Relaxed crystal structures

MgB9N (R-3m), relaxed in r2SCAN:
{"group": "R-3m", "cell": {"a": 5.478, "c": 19.987}, "sites": [["Mg", "6c", 0, 0, 0.1959], ["B", "18h", 0.1059, 0.8941, 0.5362], ["B", "18h", 0.1078, 0.8922, 0.0676], ["B", "18h", 0.1562, 0.8438, 0.6827], ["N", "6c", 0, 0, 0.3004]]}
